Relaxed structures from a DFT study of anatase TiO2 with 1 Hf for Ti in 8 formula units; (101) film at +2% biaxial strain

They can include metastable forms, forms that only their symmetry keeps from distorting, and reference structures, such as a clean host or a free molecule. Many lattices were held, and may come from another functional. Learned potentials proposed many of the starting structures, and made any amorphous part.

A crystal, started in the anatase structure (1 Hf, 16 O and 7 Ti atoms), relaxed in PBEsol while clamped as a (101) film:
24
Lattice="3.746 3.8714 -0.0531 3.746 -3.8698 -0.0531 0.1246 -0.0008 -9.8447" pbc="T T T"
Ti 3.917 0.035 -9.851
Ti 0.173 0.036 -9.798
O 3.919 -1.925 -9.468
O 3.911 1.946 -9.469
O 3.857 -3.857 -7.903
O 3.856 0.014 -7.903
Ti 3.833 -1.92 -7.52
Ti 3.88 1.951 -7.522
O 1.986 -1.924 -7.05
O 1.984 1.949 -7.037
O 3.791 -1.921 -5.477
O 3.946 1.949 -5.484
Ti 1.997 -1.926 -4.88
Hf 2.001 1.946 -4.911
O 5.748 0.069 -4.463
O 2.001 -0.045 -4.41
O 5.635 -1.911 -2.868
O 5.637 1.95 -2.924
Ti 5.643 -0.04 -2.486
Ti 1.897 -0.069 -2.437
O 3.778 -3.853 -2.027
O 3.774 0.021 -2.027
O 5.662 0.017 -0.479
O 1.916 -0.016 -0.425

A crystal, started in the anatase structure (1 Hf, 16 O and 7 Ti atoms), relaxed in r2SCAN+rVV10 while clamped as a (101) film:
24
Lattice="3.7521 3.8768 -0.0544 3.7521 -3.8743 -0.0544 0.1235 -0.0012 -9.8149" pbc="T T T"
Ti 0.173 0.033 -9.769
Ti 3.924 0.033 -9.823
O 3.923 -1.927 -9.444
O 3.914 1.949 -9.445
O 3.862 0.014 -7.875
O 0.112 0.013 -7.821
Ti 3.834 -1.921 -7.494
Ti 3.883 1.954 -7.498
O 1.988 -1.925 -7.035
O 1.987 1.952 -7.021
O 3.798 -1.927 -5.454
O 3.952 1.948 -5.461
Ti 2.001 -1.931 -4.865
Hf 2.004 1.946 -4.898
O 5.755 0.066 -4.458
O 2.003 -0.046 -4.404
O 5.645 -1.917 -2.857
O 5.648 1.951 -2.913
Ti 5.651 -0.03 -2.482
Ti 1.899 -0.058 -2.431
O 3.784 -3.861 -2.03
O 3.78 0.019 -2.03
O 5.671 0.021 -0.475
O 1.919 -0.014 -0.42

A crystal, started in the anatase structure (1 Hf, 16 O and 7 Ti atoms), relaxed in LDA while clamped as a (101) film:
24
Lattice="3.721 3.8426 -0.0601 3.721 -3.842 -0.0601 0.1213 -0.0003 -9.7491" pbc="T T T"
Ti 3.892 0.013 -9.762
Ti 0.171 0.015 -9.702
O 3.89 -1.912 -9.39
O 3.884 1.931 -9.391
O 0.107 0.01 -7.767
O 3.828 0.01 -7.828
Ti 3.803 -1.911 -7.452
Ti 3.846 1.931 -7.455
O 1.971 -1.912 -6.98
O 1.97 1.931 -6.98
O 3.769 -1.911 -5.433
O 3.92 1.931 -5.44
Hf 1.99 1.93 -4.864
Ti 1.986 -1.912 -4.841
O 1.993 -0.049 -4.375
O 5.715 0.068 -4.435
O 5.593 1.931 -2.902
O 5.592 -1.909 -2.845
Ti 5.6 0.009 -2.474
Ti 1.879 -0.022 -2.415
O 3.749 -3.832 -2.018
O 3.748 0.014 -2.018
O 5.624 0.022 -0.482
O 1.903 -0.009 -0.422
